Relaxed structures: Mg2PbSbBr3

Hydrostatic pressure was applied to Mg2PbSbBr3. The atoms and the lattice relaxed at each pressure.

Mg2PbSbBr3 (P4/mmm), at 0.5 GPa, relaxed in LDA (VASP):
{"group": "P4/mmm", "cell": {"a": 5.744, "c": 5.932}, "sites": [["Br", "1a", 0, 0, 0], ["Br", "2e", 0, 0.5, 0.5], ["Mg", "2f", 0, 0.5, 0], ["Pb", "1d", 0.5, 0.5, 0.5], ["Sb", "1c", 0.5, 0.5, 0]]}

Mg2PbSbBr3 (P4/mmm), at 1 GPa, relaxed in LDA (VASP):
{"group": "P4/mmm", "cell": {"a": 5.728, "c": 5.9}, "sites": [["Br", "1a", 0, 0, 0], ["Br", "2e", 0, 0.5, 0.5], ["Mg", "2f", 0, 0.5, 0], ["Pb", "1d", 0.5, 0.5, 0.5], ["Sb", "1c", 0.5, 0.5, 0]]}

Mg2PbSbBr3 (P4/mmm), at 2 GPa, relaxed in LDA (VASP):
{"group": "P4/mmm", "cell": {"a": 5.696, "c": 5.841}, "sites": [["Br", "1a", 0, 0, 0], ["Br", "2e", 0, 0.5, 0.5], ["Mg", "2f", 0, 0.5, 0], ["Pb", "1d", 0.5, 0.5, 0.5], ["Sb", "1c", 0.5, 0.5, 0]]}
